Relaxed structures from a DFT study of these cases:
- bis(cyclopentadienyl)dihydridomolybdenum adsorbed on a full inhibitor layer of (dimethylamino)trimethylsilane (bound by SiMe3(NMe2) + H* → SiC3H9* + C2H7N; 2.7 per nm²) on amorphous Al2O3 with 7.2 OH per nm²
- the reaction O-[C3H9Si]* + MoCp2H2 → O-MoH(C5H5)2* + [C3H9Si]H (MoCp2H2 = bis(cyclopentadienyl)dihydridomolybdenum) at a full inhibitor layer of (dimethylamino)trimethylsilane (bound by SiMe3(NMe2) + H* → SiC3H9* + C2H7N; 2.7 per nm²) on amorphous Al2O3 with 7.2 OH per nm²
- the reaction O-H* + MoCp2H2 → O-MoH2(C5H5)* + CpH (MoCp2H2 = bis(cyclopentadienyl)dihydridomolybdenum) at a full inhibitor layer of (dimethylamino)trimethylsilane (bound by SiMe3(NMe2) + H* → SiC3H9* + C2H7N; 2.7 per nm²) on amorphous Al2O3 with 7.2 OH per nm²
- bis(cyclopentadienyl)dihydridomolybdenum adsorbed on a full inhibitor layer of (dimethylamino)trimethylsilane (bound by SiMe3(NMe2) + H* → SiC3H9* + C2H7N; 2.7 per nm²), less one molecule per cell, on amorphous Al2O3 with 7.2 OH per nm²
- the reaction O-H* + MoCp2H2 → O-MoH2(C5H5)* + CpH (MoCp2H2 = bis(cyclopentadienyl)dihydridomolybdenum) at a full inhibitor layer of (dimethylamino)trimethylsilane (bound by SiMe3(NMe2) + H* → SiC3H9* + C2H7N; 2.7 per nm²), less one molecule per cell, on amorphous Al2O3 with 7.2 OH per nm²
- the reaction O-[C3H9Si]* + MoCp2H2 → O-MoH(C5H5)2* + [C3H9Si]H (MoCp2H2 = bis(cyclopentadienyl)dihydridomolybdenum) at a full inhibitor layer of (dimethylamino)trimethylsilane (bound by SiMe3(NMe2) + H* → SiC3H9* + C2H7N; 2.7 per nm²), less one molecule per cell, on amorphous Al2O3 with 7.2 OH per nm²

They can include metastable forms and reference structures, such as a clean host or a free molecule. Learned potentials proposed many of the starting structures, and made any amorphous part.

A slab (Al36C19H50MoO61Si3), relaxed in r2SCAN+rVV10 with the first 52 atoms held:
170
Lattice="10.3634 0 0 -0.0736 10.699 0 0 0 30" pbc="T T F"
H 0.559 4.656 6
H 9.607 0.713 6.199
H 5.632 10.403 6.731
O 0.467 5.129 6.829
O 9.748 10.666 6.761
H 9.216 6.821 7.071
O 5.081 10.394 7.52
H 5.85 3.325 7.611
H 1.074 0.032 7.696
O 8.667 6.339 7.703
O 9.895 2.857 7.856
O 7.309 9.059 7.923
O 7.394 1.112 8.008
O 5.21 2.731 8.013
O 2.407 3.369 8.13
Al 9.449 4.684 8.081
Al 1.776 5.05 8.104
O 2.843 6.349 8.106
Al 8.641 10.293 8.097
O 1.708 0.529 8.281
Al 1.059 2.227 8.485
Al 5.694 1.061 8.626
O 7.882 4.029 8.639
O 9.609 8.793 8.656
Al 8.473 2.212 8.85
Al 5.698 9.097 8.78
Al 8.071 7.672 8.858
O 3.776 9.044 9.201
Al 3.864 3.176 9.336
O 0.419 4.942 9.326
O 9.387 0.712 9.424
Al 3.141 7.388 9.432
O 4.031 1.361 9.509
O 6.329 7.542 9.528
Al 2.936 10.63 9.5
O 5.972 10.427 9.972
Al 6.879 4.149 10.114
O 0.801 2.328 10.245
O 5.134 4.168 10.174
Al 10.305 8.272 10.16
O 1.593 7.613 10.329
O 9.011 7.104 10.36
O 7.605 2.534 10.503
O 2.728 4.054 10.619
Al 0.226 0.58 10.739
O 4.096 6.629 10.674
Al 0.954 4.024 10.781
O 1.936 10.629 10.955
O 7.274 5.504 11.122
Al 5.875 6.843 11.183
O 9.971 9.604 11.252
Al 4.009 4.947 11.604
Al 5.876 10.122 11.642
Al 8.894 5.919 11.706
O 10.07 4.545 11.964
Al 8.002 1.816 12.092
Al 1.99 7.288 12.081
O 9.721 1.308 12.208
O 6.369 8.452 12.188
O 2.472 5.661 12.549
O 4.375 10.528 12.508
O 6.864 0.558 12.583
O 5.23 5.976 12.618
O 0.281 7.44 12.679
Al 2.534 10.389 12.697
O 4.531 3.586 12.762
Al 10.086 9.142 12.905
O 2.733 8.532 13.09
O 7.617 3.118 13.182
O 2.288 1.432 13.283
O 8.624 5.924 13.513
O 0.875 10.236 13.545
Al 0.338 1.215 13.738
Al 3.513 2.545 13.712
Al 6.02 3.324 13.813
Al 9.694 4.325 13.849
Al 7.069 8.512 13.864
Al 5.343 0.225 14.045
O 8.817 8.603 13.966
Al 2.248 5.412 14.276
Al 5.136 6.148 14.319
O 0.209 2.869 14.406
Al 9.95 7.042 14.449
O 5.031 1.905 14.479
O 0.551 5.517 14.555
O 2.596 3.726 14.687
H 1.644 3.347 14.79
O 6.498 7.145 14.791
O 6.597 9.975 14.784
O 6.025 4.717 14.924
O 3.493 6.558 14.864
O 3.834 9.997 14.922
O 9.394 0.816 14.969
Al 2.828 8.335 14.974
Al 7.642 5.618 15.09
O 0.98 8.037 15.213
O 8.636 4.159 15.363
Al 7.984 10.669 15.722
Al 9.206 2.507 15.834
H 2.468 1.555 15.86
O 8.846 6.753 15.949
H 3.762 10.247 15.857
O 7.503 1.616 16.236
H 0.876 8.159 16.168
H 8.514 7.604 16.294
O 2.955 8.437 16.749
H 1.491 3.665 16.799
C 2.446 1.462 16.931
O 8.327 9.47 16.924
H 7.032 1.85 17.04
H 0.734 0.103 17.18
H 5.849 6.871 17.154
H 4.361 5.928 17.343
H 5.89 9.725 17.28
O 9.871 2.439 17.4
H 1.266 5.891 17.476
C 1.556 0.629 17.638
H 4.147 2.757 17.626
H 4.554 0.001 17.764
C 4.982 6.705 17.798
C 3.297 2.138 17.872
Si 3.985 8.292 17.998
C 5.081 9.819 18.006
H 10.267 7.475 18.063
H 0.877 8.949 18.145
Mo 1.258 2.934 18.266
H 9.328 4.856 18.279
C 1.127 5.269 18.345
Si 8.724 9.262 18.509
C 0.023 8.432 18.576
H 6.156 3.949 18.709
H 7.696 3.058 18.77
C 10.262 4.755 18.809
H 5.352 6.333 18.756
H 9.167 0.999 18.897
H 7.719 7.018 18.874
C 1.793 0.756 19.013
H 6.157 2.199 18.993
H 5.527 10.013 18.984
H 3.206 5.042 19.128
C 2.883 1.688 19.167
C 6.691 3.132 19.203
C 2.157 4.808 19.212
C 8.695 0.171 19.439
C 7.657 7.992 19.367
H 6.607 8.253 19.472
H 7.648 0.435 19.609
H 0.283 8.185 19.609
C 3.181 8.203 19.683
H 1.26 0.254 19.803
H 2.481 7.375 19.786
H 2.663 9.127 19.94
C 0.124 3.963 19.967
H 3.356 1.947 20.098
C 1.538 4.005 20.217
H 9.16 0.079 20.425
H 8.066 7.861 20.374
H 3.979 8.056 20.42
H 9.746 3.45 20.559
H 8.251 5.414 21.002
Si 6.782 3.402 21.059
H 2.034 3.546 21.056
H 6.552 5.864 21.113
H 4.352 3.702 21.439
C 7.3 5.148 21.464
H 7.78 2.449 21.628
H 4.823 2.021 21.753
C 5.128 3.063 21.869
H 7.403 5.279 22.544
H 5.173 3.278 22.939

A slab (Al36C16H40MoO61Si2), relaxed in r2SCAN+rVV10 with the first 52 atoms held:
156
Lattice="10.3634 0 0 -0.0736 10.699 0 0 0 30" pbc="T T F"
H 0.559 4.656 6
H 9.607 0.713 6.199
H 5.632 10.403 6.731
O 0.467 5.129 6.829
O 9.748 10.666 6.761
H 9.216 6.821 7.071
O 5.081 10.394 7.52
H 5.85 3.325 7.611
H 1.074 0.032 7.696
O 8.667 6.339 7.703
O 9.895 2.857 7.856
O 7.309 9.059 7.923
O 7.394 1.112 8.008
O 5.21 2.731 8.013
O 2.407 3.369 8.13
Al 9.449 4.684 8.081
Al 1.776 5.05 8.104
O 2.843 6.349 8.106
Al 8.641 10.293 8.097
O 1.708 0.529 8.281
Al 1.059 2.227 8.485
Al 5.694 1.061 8.626
O 7.882 4.029 8.639
O 9.609 8.793 8.656
Al 8.473 2.212 8.85
Al 5.698 9.097 8.78
Al 8.071 7.672 8.858
O 3.776 9.044 9.201
Al 3.864 3.176 9.336
O 0.419 4.942 9.326
O 9.387 0.712 9.424
Al 3.141 7.388 9.432
O 4.031 1.361 9.509
O 6.329 7.542 9.528
Al 2.936 10.63 9.5
O 5.972 10.427 9.972
Al 6.879 4.149 10.114
O 0.801 2.328 10.245
O 5.134 4.168 10.174
Al 10.305 8.272 10.16
O 1.593 7.613 10.329
O 9.011 7.104 10.36
O 7.605 2.534 10.503
O 2.728 4.054 10.619
Al 0.226 0.58 10.739
O 4.096 6.629 10.674
Al 0.954 4.024 10.781
O 1.936 10.629 10.955
O 7.274 5.504 11.122
Al 5.875 6.843 11.183
O 9.971 9.604 11.252
Al 4.009 4.947 11.604
Al 5.877 10.122 11.64
Al 8.894 5.92 11.705
O 10.071 4.549 11.962
Al 8.006 1.821 12.094
Al 1.994 7.283 12.085
O 9.725 1.314 12.199
O 6.371 8.453 12.187
O 4.375 10.532 12.5
O 6.856 0.57 12.578
O 2.478 5.657 12.567
O 5.233 5.975 12.62
O 0.284 7.441 12.678
Al 2.539 10.389 12.694
O 4.517 3.59 12.777
Al 10.09 9.143 12.902
O 2.74 8.53 13.09
O 7.615 3.126 13.181
O 2.292 1.433 13.283
O 8.625 5.92 13.514
O 0.881 10.236 13.536
Al 0.356 1.22 13.721
Al 3.504 2.547 13.738
Al 6.017 3.332 13.809
Al 9.7 4.332 13.847
Al 7.069 8.512 13.864
Al 5.35 0.236 14.031
O 8.817 8.607 13.958
Al 2.253 5.407 14.3
Al 5.139 6.151 14.322
O 0.23 2.879 14.382
Al 9.956 7.05 14.446
O 5.036 1.911 14.488
O 0.552 5.524 14.556
O 2.587 3.716 14.732
H 1.623 3.338 14.804
O 6.499 7.148 14.795
O 6.603 9.986 14.769
O 9.389 0.829 14.92
O 6.032 4.719 14.927
O 3.498 6.561 14.879
O 3.846 10.01 14.914
Al 2.833 8.341 14.976
Al 7.651 5.614 15.092
O 0.987 8.045 15.21
O 8.657 4.153 15.38
Al 8.006 10.67 15.692
Al 9.271 2.497 15.826
O 8.843 6.771 15.935
H 3.812 10.219 15.859
H 0.869 8.207 16.157
O 7.568 1.609 16.279
H 8.511 7.622 16.285
H 3.458 2.758 16.716
O 2.967 8.494 16.75
O 8.33 9.451 16.875
H 1.795 0.705 17.106
H 7.05 1.8 17.062
H 1.448 4.065 17.126
H 5.854 9.772 17.101
H 5.727 6.79 17.169
O 10.114 2.339 17.29
H 10.117 5.754 17.478
H 4.212 5.956 17.556
C 3.061 2.432 17.662
H 4.632 0.073 17.819
C 2.227 1.318 17.883
C 4.907 6.732 17.891
C 5.148 9.853 17.928
Si 3.997 8.374 18
H 0.853 9.578 17.978
H 0.355 7.887 18.133
C 10.243 5.245 18.418
Mo 1.041 3.262 18.535
H 8.413 4.006 18.488
C 0.202 8.897 18.526
Si 8.769 9.362 18.459
H 7.944 7.04 18.747
H 9.11 1.086 18.802
H 5.334 6.425 18.848
H 5.722 9.963 18.849
C 3.284 3.082 18.913
C 9.309 4.347 18.982
H 3.919 3.939 19.074
H 1.837 6.01 19.206
C 8.568 0.29 19.329
C 1.897 1.24 19.257
C 0.998 5.344 19.316
C 7.866 7.969 19.318
H 7.51 0.561 19.383
H 6.811 8.169 19.496
H 0.553 8.866 19.559
H 1.286 0.49 19.729
C 3.252 8.481 19.715
C 2.565 2.34 19.9
H 2.822 9.468 19.895
H 2.5 7.733 19.957
C 9.81 3.838 20.187
H 8.34 7.783 20.287
H 8.941 0.236 20.357
C 0.726 4.464 20.408
H 4.082 8.354 20.419
H 9.325 3.118 20.827
H 2.58 2.52 20.962
H 1.336 4.345 21.287

A slab (Al36C16H42MoO61Si2), relaxed in r2SCAN+rVV10 with the first 52 atoms held:
158
Lattice="10.3634 0 0 -0.0736 10.699 0 0 0 30" pbc="T T F"
H 0.559 4.656 6
H 9.607 0.713 6.199
H 5.632 10.403 6.731
O 0.467 5.129 6.829
O 9.748 10.666 6.761
H 9.216 6.821 7.071
O 5.081 10.394 7.52
H 5.85 3.325 7.611
H 1.074 0.032 7.696
O 8.667 6.339 7.703
O 9.895 2.857 7.856
O 7.309 9.059 7.923
O 7.394 1.112 8.008
O 5.21 2.731 8.013
O 2.407 3.369 8.13
Al 9.449 4.684 8.081
Al 1.776 5.05 8.104
O 2.843 6.349 8.106
Al 8.641 10.293 8.097
O 1.708 0.529 8.281
Al 1.059 2.227 8.485
Al 5.694 1.061 8.626
O 7.882 4.029 8.639
O 9.609 8.793 8.656
Al 8.473 2.212 8.85
Al 5.698 9.097 8.78
Al 8.071 7.672 8.858
O 3.776 9.044 9.201
Al 3.864 3.176 9.336
O 0.419 4.942 9.326
O 9.387 0.712 9.424
Al 3.141 7.388 9.432
O 4.031 1.361 9.509
O 6.329 7.542 9.528
Al 2.936 10.63 9.5
O 5.972 10.427 9.972
Al 6.879 4.149 10.114
O 0.801 2.328 10.245
O 5.134 4.168 10.174
Al 10.305 8.272 10.16
O 1.593 7.613 10.329
O 9.011 7.104 10.36
O 7.605 2.534 10.503
O 2.728 4.054 10.619
Al 0.226 0.58 10.739
O 4.096 6.629 10.674
Al 0.954 4.024 10.781
O 1.936 10.629 10.955
O 7.274 5.504 11.122
Al 5.875 6.843 11.183
O 9.971 9.604 11.252
Al 4.009 4.947 11.604
Al 5.882 10.122 11.641
Al 8.892 5.925 11.699
O 10.063 4.547 11.952
Al 8.01 1.818 12.091
Al 1.996 7.278 12.08
O 9.73 1.307 12.22
O 6.371 8.454 12.193
O 4.383 10.545 12.499
O 6.874 0.559 12.578
O 2.474 5.648 12.561
O 5.238 5.971 12.616
O 0.285 7.442 12.668
Al 2.549 10.396 12.691
O 4.489 3.6 12.814
Al 10.098 9.144 12.901
O 2.755 8.527 13.071
O 7.61 3.124 13.172
O 2.302 1.438 13.316
O 8.623 5.939 13.5
O 0.895 10.233 13.525
Al 0.38 1.217 13.741
Al 3.507 2.549 13.811
Al 6.016 3.338 13.807
Al 9.695 4.341 13.824
Al 7.072 8.521 13.874
Al 5.356 0.232 14.037
O 8.823 8.622 13.961
Al 2.255 5.391 14.294
Al 5.143 6.149 14.319
O 0.212 2.886 14.381
Al 9.959 7.051 14.436
O 5.061 1.909 14.5
O 0.552 5.523 14.527
H 1.616 3.339 14.849
O 2.575 3.713 14.807
O 6.498 7.153 14.799
O 6.619 10 14.782
O 6.039 4.724 14.927
O 3.5 6.538 14.868
Al 2.86 8.333 14.942
O 3.865 9.988 14.908
O 9.484 0.821 15.021
Al 7.65 5.635 15.082
O 0.993 8.045 15.181
O 8.649 4.174 15.343
Al 8.026 10.678 15.699
Al 9.25 2.532 15.8
O 8.859 6.771 15.927
H 3.882 10.202 15.856
H 0.849 8.289 16.106
O 7.616 1.643 16.232
H 8.532 7.618 16.287
O 3.057 8.465 16.71
H 6.867 1.925 16.766
O 8.335 9.484 16.901
H 0.806 5.683 17.004
H 2.934 7.649 17.2
O 10.109 2.669 17.301
H 2.097 4.55 17.426
H 3.33 10.285 17.584
C 3.871 0.537 17.807
H 2.151 1.986 17.77
C 1.221 5.078 17.813
C 3.2 1.798 17.949
H 8.231 5.133 17.852
H 5.968 10.674 18.026
C 5.268 0.723 18.09
H 10.307 7.517 18.173
C 4.182 2.754 18.317
H 0.695 9.122 18.284
C 5.438 2.106 18.413
Si 10.297 3.847 18.416
H 4.003 3.796 18.531
Si 8.597 9.279 18.512
H 1.548 5.742 18.619
H 7.21 7.216 18.624
H 6.358 2.576 18.726
C 10.274 8.476 18.696
C 8.681 4.731 18.76
H 9.283 0.941 18.898
H 6.271 8.644 19.066
H 7.968 4.055 19.24
C 7.248 8.164 19.165
C 8.661 0.207 19.418
H 8.841 5.566 19.448
H 7.656 0.622 19.533
H 2.87 9.067 19.573
H 0.165 8.285 19.743
Mo 4.046 1.07 19.949
H 1.45 2.656 20.017
C 0.49 3.175 20.064
H 7.397 7.929 20.223
H 9.062 0.073 20.427
H 1.196 0.236 20.444
C 3.042 9.767 20.377
H 10.111 2.497 20.492
H 3.659 2.563 20.623
H 5.451 1.583 20.718
C 2.184 0.053 20.837
H 0.608 4.012 20.761
H 5.103 9.233 21.097
C 4.235 9.867 21.158
C 2.797 0.75 21.906
C 4.096 0.219 22.101
H 2.36 1.569 22.453
H 4.808 0.557 22.836

A slab (Al36C16H42MoO61Si2), relaxed in r2SCAN+rVV10 with the first 52 atoms held:
158
Lattice="10.3634 0 0 -0.0736 10.699 0 0 0 30" pbc="T T F"
H 0.559 4.656 6
H 9.607 0.713 6.199
H 5.632 10.403 6.731
O 0.467 5.129 6.829
O 9.748 10.666 6.761
H 9.216 6.821 7.071
O 5.081 10.394 7.52
H 5.85 3.325 7.611
H 1.074 0.032 7.696
O 8.667 6.339 7.703
O 9.895 2.857 7.856
O 7.309 9.059 7.923
O 7.394 1.112 8.008
O 5.21 2.731 8.013
O 2.407 3.369 8.13
Al 9.449 4.684 8.081
Al 1.776 5.05 8.104
O 2.843 6.349 8.106
Al 8.641 10.293 8.097
O 1.708 0.529 8.281
Al 1.059 2.227 8.485
Al 5.694 1.061 8.626
O 7.882 4.029 8.639
O 9.609 8.793 8.656
Al 8.473 2.212 8.85
Al 5.698 9.097 8.78
Al 8.071 7.672 8.858
O 3.776 9.044 9.201
Al 3.864 3.176 9.336
O 0.419 4.942 9.326
O 9.387 0.712 9.424
Al 3.141 7.388 9.432
O 4.031 1.361 9.509
O 6.329 7.542 9.528
Al 2.936 10.63 9.5
O 5.972 10.427 9.972
Al 6.879 4.149 10.114
O 0.801 2.328 10.245
O 5.134 4.168 10.174
Al 10.305 8.272 10.16
O 1.593 7.613 10.329
O 9.011 7.104 10.36
O 7.605 2.534 10.503
O 2.728 4.054 10.619
Al 0.226 0.58 10.739
O 4.096 6.629 10.674
Al 0.954 4.024 10.781
O 1.936 10.629 10.955
O 7.274 5.504 11.122
Al 5.875 6.843 11.183
O 9.971 9.604 11.252
Al 4.009 4.947 11.604
Al 5.882 10.122 11.641
Al 8.892 5.925 11.699
O 10.063 4.547 11.953
Al 8.01 1.819 12.091
Al 1.995 7.278 12.08
O 9.73 1.307 12.22
O 6.369 8.453 12.194
O 4.382 10.543 12.499
O 6.873 0.56 12.578
O 2.474 5.648 12.561
O 5.238 5.971 12.617
O 0.285 7.442 12.668
Al 2.549 10.396 12.691
O 4.489 3.6 12.814
Al 10.098 9.144 12.901
O 2.756 8.526 13.071
O 7.61 3.125 13.172
O 2.301 1.438 13.316
O 8.623 5.939 13.5
O 0.895 10.233 13.524
Al 0.381 1.217 13.741
Al 3.507 2.549 13.81
Al 6.016 3.338 13.807
Al 9.695 4.341 13.824
Al 7.072 8.52 13.874
Al 5.355 0.232 14.036
O 8.823 8.622 13.961
Al 2.255 5.391 14.294
Al 5.143 6.148 14.319
O 0.211 2.886 14.382
Al 9.959 7.051 14.437
O 5.061 1.909 14.5
O 0.553 5.523 14.527
O 2.576 3.713 14.807
O 6.498 7.152 14.8
O 6.618 9.999 14.781
H 1.617 3.339 14.851
O 6.039 4.723 14.928
O 3.5 6.538 14.868
Al 2.86 8.333 14.942
O 3.865 9.988 14.907
O 9.484 0.82 15.019
Al 7.651 5.635 15.083
O 0.993 8.044 15.181
O 8.649 4.173 15.343
Al 8.024 10.678 15.696
Al 9.249 2.53 15.799
O 8.86 6.77 15.928
H 3.879 10.204 15.854
H 0.849 8.29 16.105
O 7.614 1.643 16.227
H 8.532 7.616 16.288
O 3.057 8.466 16.709
H 6.864 1.926 16.759
O 8.333 9.486 16.9
H 0.783 5.683 17.005
H 2.933 7.652 17.201
O 10.106 2.662 17.302
H 2.08 4.557 17.43
H 3.312 10.294 17.579
C 3.857 0.545 17.8
H 2.14 1.997 17.771
C 1.2 5.081 17.815
C 3.19 1.807 17.946
H 8.174 5.057 17.855
H 5.954 10.676 18.008
C 5.256 0.728 18.076
H -0.051 7.533 18.176
C 4.175 2.761 18.309
H 0.686 9.144 18.291
C 5.43 2.111 18.4
Si 10.286 3.84 18.418
H 3.999 3.803 18.524
Si 8.589 9.281 18.512
H 1.523 5.746 18.621
H 7.212 7.211 18.606
H 6.352 2.58 18.707
C 10.271 8.491 18.701
C 8.661 4.706 18.766
H 9.244 0.95 18.897
H 6.264 8.632 19.049
C 7.243 8.155 19.154
H 7.976 4.037 19.295
C 8.635 0.207 19.42
H 8.819 5.574 19.412
H 7.625 0.607 19.543
H 2.856 9.077 19.573
H 0.161 8.3 19.748
Mo 4.047 1.074 19.942
H 1.459 2.673 20.019
C 0.489 3.173 20.065
H 7.385 7.916 20.211
H 9.046 0.078 20.427
C 3.038 9.776 20.375
H 1.198 0.253 20.462
H 10.123 2.48 20.489
H 3.669 2.566 20.621
H 5.457 1.585 20.702
C 2.189 0.066 20.845
H 0.589 4.01 20.764
H 5.103 9.231 21.078
C 4.238 9.869 21.148
C 2.814 0.758 21.91
C 4.112 0.221 22.093
H 2.385 1.578 22.462
H 4.832 0.555 22.822

A slab (Al36C6H30O61Si2), relaxed in r2SCAN+rVV10 with the first 52 atoms held:
135
Lattice="10.3634 0 0 -0.0736 10.699 0 0 0 27.5" pbc="T T F"
H 0.559 4.656 6
H 9.607 0.713 6.199
H 5.632 10.403 6.731
O 0.467 5.129 6.829
O 9.748 10.666 6.761
H 9.216 6.821 7.071
O 5.081 10.394 7.52
H 5.85 3.325 7.611
H 1.074 0.032 7.696
O 8.667 6.339 7.703
O 9.895 2.857 7.856
O 7.309 9.059 7.923
O 7.394 1.112 8.008
O 5.21 2.731 8.013
O 2.407 3.369 8.13
Al 9.449 4.684 8.081
Al 1.776 5.05 8.104
O 2.843 6.349 8.106
Al 8.641 10.293 8.097
O 1.708 0.529 8.281
Al 1.059 2.227 8.485
Al 5.694 1.061 8.626
O 7.882 4.029 8.639
O 9.609 8.793 8.656
Al 8.473 2.212 8.85
Al 5.698 9.097 8.78
Al 8.071 7.672 8.858
O 3.776 9.044 9.201
Al 3.864 3.176 9.336
O 0.419 4.942 9.326
O 9.387 0.712 9.424
Al 3.141 7.388 9.432
O 4.031 1.361 9.509
O 6.329 7.542 9.528
Al 2.936 10.63 9.5
O 5.972 10.427 9.972
Al 6.879 4.149 10.114
O 0.801 2.328 10.245
O 5.134 4.168 10.174
Al 10.305 8.272 10.16
O 1.593 7.613 10.329
O 9.011 7.104 10.36
O 7.605 2.534 10.503
O 2.728 4.054 10.619
Al 0.226 0.58 10.739
O 4.096 6.629 10.674
Al 0.954 4.024 10.781
O 1.936 10.629 10.955
O 7.274 5.504 11.122
Al 5.875 6.843 11.183
O 9.971 9.604 11.252
Al 4.009 4.947 11.604
Al 5.88 10.122 11.641
Al 8.894 5.927 11.702
O 10.064 4.55 11.953
Al 8.007 1.816 12.091
Al 1.992 7.275 12.081
O 9.727 1.312 12.204
O 6.369 8.454 12.197
O 4.381 10.543 12.502
O 6.872 0.556 12.579
O 2.478 5.65 12.568
O 5.235 5.975 12.621
O 0.279 7.432 12.667
Al 2.546 10.394 12.689
O 4.495 3.598 12.802
Al 10.097 9.136 12.901
O 2.744 8.529 13.074
O 7.609 3.12 13.177
O 2.3 1.436 13.299
O 8.622 5.925 13.509
O 0.888 10.234 13.528
Al 0.373 1.22 13.717
Al 3.507 2.546 13.788
Al 6.013 3.341 13.806
Al 9.696 4.338 13.825
Al 7.071 8.521 13.878
Al 5.355 0.233 14.041
O 8.822 8.61 13.963
Al 2.259 5.393 14.302
Al 5.141 6.158 14.324
O 0.22 2.884 14.362
Al 9.955 7.042 14.448
O 5.059 1.913 14.496
O 0.555 5.519 14.535
H 1.621 3.334 14.831
O 2.581 3.709 14.791
O 6.501 7.153 14.805
O 6.622 10.003 14.792
O 9.425 0.836 14.949
O 6.035 4.726 14.928
O 3.496 6.553 14.881
Al 2.848 8.343 14.947
O 3.884 10 14.909
Al 7.651 5.622 15.091
O 0.984 8.041 15.188
O 8.65 4.152 15.355
Al 8.036 10.659 15.703
Al 9.268 2.512 15.783
O 8.858 6.749 15.94
H 3.891 10.084 15.879
H 0.807 8.384 16.074
O 7.648 1.604 16.344
H 8.535 7.604 16.287
O 3.056 8.606 16.691
O 8.409 9.435 16.856
H 0.979 5.494 17.032
H 7.121 1.846 17.106
O 10.223 2.559 17.216
H 2.886 7.896 17.31
H 2.393 4.484 17.406
C 1.468 4.903 17.812
H 8.673 4.997 18.339
H 0.09 7.631 18.254
Si 0.305 3.559 18.415
H 0.716 9.286 18.411
Si 8.593 9.235 18.478
H 1.736 5.575 18.633
H 7.484 7.019 18.558
H 6.317 8.322 18.807
C -0.044 8.587 18.772
H 9.022 0.945 18.904
C 7.329 7.985 19.046
C 9.153 4.403 19.122
C 8.397 0.166 19.348
H 7.351 0.478 19.278
H 2.036 2.038 19.317
H 8.425 3.678 19.497
C 1.18 2.572 19.739
H 0.151 8.406 19.832
H 9.4 5.081 19.944
H 7.381 7.813 20.124
H 0.52 1.83 20.193
H 8.642 0.097 20.411
H 1.551 3.22 20.537

A slab (Al36C6H30O61Si2), relaxed in r2SCAN+rVV10 with the first 52 atoms held:
135
Lattice="10.3634 0 0 -0.0736 10.699 0 0 0 27.5" pbc="T T F"
H 0.559 4.656 6
H 9.607 0.713 6.199
H 5.632 10.403 6.731
O 0.467 5.129 6.829
O 9.748 10.666 6.761
H 9.216 6.821 7.071
O 5.081 10.394 7.52
H 5.85 3.325 7.611
H 1.074 0.032 7.696
O 8.667 6.339 7.703
O 9.895 2.857 7.856
O 7.309 9.059 7.923
O 7.394 1.112 8.008
O 5.21 2.731 8.013
O 2.407 3.369 8.13
Al 9.449 4.684 8.081
Al 1.776 5.05 8.104
O 2.843 6.349 8.106
Al 8.641 10.293 8.097
O 1.708 0.529 8.281
Al 1.059 2.227 8.485
Al 5.694 1.061 8.626
O 7.882 4.029 8.639
O 9.609 8.793 8.656
Al 8.473 2.212 8.85
Al 5.698 9.097 8.78
Al 8.071 7.672 8.858
O 3.776 9.044 9.201
Al 3.864 3.176 9.336
O 0.419 4.942 9.326
O 9.387 0.712 9.424
Al 3.141 7.388 9.432
O 4.031 1.361 9.509
O 6.329 7.542 9.528
Al 2.936 10.63 9.5
O 5.972 10.427 9.972
Al 6.879 4.149 10.114
O 0.801 2.328 10.245
O 5.134 4.168 10.174
Al 10.305 8.272 10.16
O 1.593 7.613 10.329
O 9.011 7.104 10.36
O 7.605 2.534 10.503
O 2.728 4.054 10.619
Al 0.226 0.58 10.739
O 4.096 6.629 10.674
Al 0.954 4.024 10.781
O 1.936 10.629 10.955
O 7.274 5.504 11.122
Al 5.875 6.843 11.183
O 9.971 9.604 11.252
Al 4.009 4.947 11.604
Al 5.874 10.119 11.639
Al 8.893 5.924 11.702
O 10.065 4.548 11.953
Al 8.007 1.816 12.092
Al 1.996 7.279 12.083
O 9.728 1.307 12.208
O 6.37 8.455 12.197
O 4.379 10.552 12.497
O 6.864 0.558 12.581
O 2.482 5.654 12.573
O 5.239 5.974 12.62
O 0.285 7.438 12.669
Al 2.548 10.395 12.682
O 4.494 3.599 12.805
Al 10.098 9.141 12.9
O 2.743 8.537 13.072
O 7.61 3.118 13.178
O 2.305 1.432 13.316
O 8.626 5.926 13.507
O 0.894 10.23 13.531
Al 0.379 1.217 13.724
Al 3.511 2.548 13.798
Al 6.015 3.345 13.807
Al 9.702 4.337 13.828
Al 7.08 8.518 13.877
Al 5.39 0.239 14.026
O 8.831 8.607 13.962
Al 2.263 5.409 14.311
Al 5.149 6.162 14.325
O 0.218 2.88 14.366
Al 9.959 7.041 14.437
O 5.065 1.912 14.497
O 0.556 5.513 14.535
O 2.59 3.72 14.803
O 6.511 7.152 14.805
O 6.65 10.001 14.789
H 1.635 3.347 14.852
O 6.04 4.728 14.928
O 3.509 6.569 14.876
O 3.973 9.942 14.906
O 9.438 0.827 14.956
Al 2.854 8.344 14.951
Al 7.656 5.626 15.095
O 1.003 8.013 15.194
O 8.653 4.155 15.356
Al 8.048 10.655 15.707
Al 9.258 2.507 15.775
O 8.87 6.754 15.937
H 4.058 9.938 15.875
H 0.932 8.016 16.158
O 7.627 1.608 16.301
H 8.555 7.598 16.315
O 3.066 8.486 16.718
O 8.422 9.461 16.894
H 7.061 1.868 17.03
O 10.175 2.518 17.234
H 0.529 5.552 17.153
H 2.571 9.092 17.27
H 2.05 4.724 17.534
C 1.075 5.017 17.935
H 0.69 10.496 17.941
H 0.864 8.747 18.297
H 8.229 4.639 18.381
Si 0.079 3.528 18.479
Si 8.87 9.47 18.478
C 0.362 9.676 18.587
H 8.912 7.015 18.727
H 1.256 5.71 18.762
H 8.443 1.134 18.946
H 7.316 7.648 19.139
H 7.009 0.127 19.239
C 8.802 4.131 19.163
C 8.389 7.835 19.224
C 8.095 0.184 19.354
H 1.933 2.188 19.438
H 8.195 3.307 19.546
H 0.685 9.904 19.605
C 1.001 2.61 19.821
H 8.935 4.844 19.98
H 0.403 1.786 20.217
H 8.651 7.795 20.284
H 8.313 0.183 20.425
H 1.251 3.271 20.654
